Relaxed point defects in AgAlO2 (R-3m)

Each is one defect in a periodic cell, named by the atoms that it adds and removes. Nearby atoms may have rearranged, and its site needn't be the most stable one. Unless it was free, the lattice is the bulk crystal's, which may come from another functional.

One Ag vacancy (Ag17Al18O36, charge +1), relaxed in r2SCAN:
71
Lattice="-2.8799 -6.6508 6.13 -7.1997 -0.8314 -6.13 0 -8.3135 -6.13" pbc="T T T"
O -7.197 -9.146 -10.116
Al -5.789 -9.959 -9.226
Al -7.194 -7.517 -9.227
O -7.201 -10.835 -8.22
O -5.735 -8.299 -8.225
O -2.874 -8.323 -8.231
O -7.198 -5.83 -8.247
Ag -8.674 -13.361 -6.13
Ag -7.201 -10.832 -6.127
Ag -4.307 -10.796 -6.145
Ag -8.635 -8.315 -6.134
Ag -5.74 -8.307 -6.128
Ag -2.801 -8.318 -6.136
Ag -7.196 -5.815 -6.131
Ag -4.311 -5.807 -6.133
Ag -5.799 -3.253 -6.133
O -8.609 -8.329 -4.05
O -8.624 -13.301 -4.036
O -5.74 -13.309 -4.015
O -7.188 -10.815 -4.026
O -4.313 -10.806 -4.033
O -1.425 -10.809 -4.038
O -5.753 -8.319 -4.023
O -2.872 -8.305 -4.041
O -7.205 -5.831 -4.014
O -4.319 -5.818 -4.03
O -1.439 -5.823 -4.035
O -5.763 -3.332 -4.034
O -2.876 -3.331 -4.031
Al -7.188 -14.135 -3.062
Al -8.641 -11.64 -3.065
Al -5.747 -11.647 -3.067
Al -2.87 -11.634 -3.074
Al -7.195 -9.151 -3.068
Al -4.307 -9.144 -3.073
Al -1.406 -9.128 -3.099
Al -5.765 -6.655 -3.066
Al -2.877 -6.648 -3.069
Al -7.202 -4.166 -3.064
Al -4.324 -4.152 -3.07
Al -1.43 -4.159 -3.072
Al -2.882 -1.665 -3.074
Al -8.667 -6.672 -3.039
O -7.196 -12.469 -2.107
O -4.309 -12.469 -2.104
O -8.633 -9.977 -2.103
O -5.753 -9.981 -2.109
O -2.868 -9.969 -2.123
O -7.2 -7.494 -2.098
O -4.319 -7.481 -2.115
O -1.462 -7.471 -2.089
O -8.646 -4.992 -2.1
O -5.758 -4.994 -2.105
O -2.883 -4.985 -2.112
O -4.33 -2.49 -2.122
O -1.446 -2.499 -2.1
Ag -4.274 -12.55 -0.006
Ag -5.761 -9.993 -0.006
Ag -2.875 -9.985 -0.007
Ag -7.271 -7.481 -0.001
Ag -4.33 -7.491 -0.011
Ag -5.763 -5.002 0.007
Ag -2.869 -4.966 -0.011
Ag -1.398 -2.437 -0.006
O -2.873 -9.968 2.11
O -7.196 -7.477 2.095
O -4.336 -7.501 2.086
O -2.87 -4.964 2.08
Al -2.878 -8.282 3.089
Al -4.281 -5.842 3.088
O -2.876 -6.654 3.981

One Ag vacancy (Ag17Al18O36, atomic moments summing to 1 μB), relaxed in r2SCAN:
71
Lattice="-2.8799 -6.6508 6.13 -7.1997 -0.8314 -6.13 0 -8.3135 -6.13" pbc="T T T"
O -7.196 -9.145 -10.124
Al -5.788 -9.96 -9.228
Al -7.194 -7.517 -9.228
O -7.199 -10.833 -8.227
O -5.736 -8.301 -8.231
O -2.875 -8.323 -8.234
O -7.196 -5.83 -8.249
Ag -8.673 -13.363 -6.132
Ag -7.201 -10.83 -6.13
Ag -4.308 -10.796 -6.144
Ag -8.635 -8.315 -6.134
Ag -5.742 -8.307 -6.13
Ag -2.802 -8.315 -6.136
Ag -7.194 -5.81 -6.131
Ag -4.31 -5.807 -6.133
Ag -5.796 -3.253 -6.134
O -8.625 -13.301 -4.034
O -5.741 -13.309 -4.011
O -7.19 -10.815 -4.023
O -4.314 -10.806 -4.028
O -1.427 -10.81 -4.035
O -8.613 -8.328 -4.043
O -5.753 -8.319 -4.021
O -2.873 -8.306 -4.037
O -7.205 -5.831 -4.013
O -4.319 -5.819 -4.026
O -1.439 -5.822 -4.032
O -5.762 -3.333 -4.034
O -2.875 -3.331 -4.028
Al -7.188 -14.135 -3.063
Al -8.641 -11.64 -3.067
Al -5.748 -11.647 -3.068
Al -2.871 -11.634 -3.074
Al -7.196 -9.151 -3.07
Al -4.307 -9.144 -3.072
Al -1.405 -9.129 -3.099
Al -5.765 -6.655 -3.066
Al -2.876 -6.649 -3.068
Al -7.201 -4.166 -3.064
Al -4.323 -4.152 -3.07
Al -1.429 -4.159 -3.071
Al -2.883 -1.665 -3.074
Al -8.667 -6.672 -3.038
O -7.196 -12.469 -2.11
O -4.31 -12.467 -2.105
O -8.633 -9.978 -2.105
O -5.753 -9.98 -2.112
O -2.867 -9.97 -2.125
O -7.199 -7.493 -2.101
O -4.319 -7.481 -2.117
O -1.458 -7.472 -2.096
O -8.644 -4.991 -2.102
O -5.757 -4.994 -2.11
O -2.881 -4.984 -2.116
O -4.329 -2.49 -2.126
O -1.445 -2.498 -2.103
Ag -4.277 -12.546 -0.005
Ag -5.761 -9.992 -0.005
Ag -2.876 -9.99 -0.007
Ag -7.268 -7.484 -0.002
Ag -4.33 -7.492 -0.008
Ag -5.764 -5.004 0.006
Ag -2.869 -4.969 -0.009
Ag -1.399 -2.436 -0.005
O -2.875 -9.968 2.111
O -7.196 -7.477 2.097
O -4.335 -7.499 2.092
O -2.872 -4.967 2.088
Al -2.878 -8.282 3.09
Al -4.283 -5.841 3.09
O -2.875 -6.654 3.988
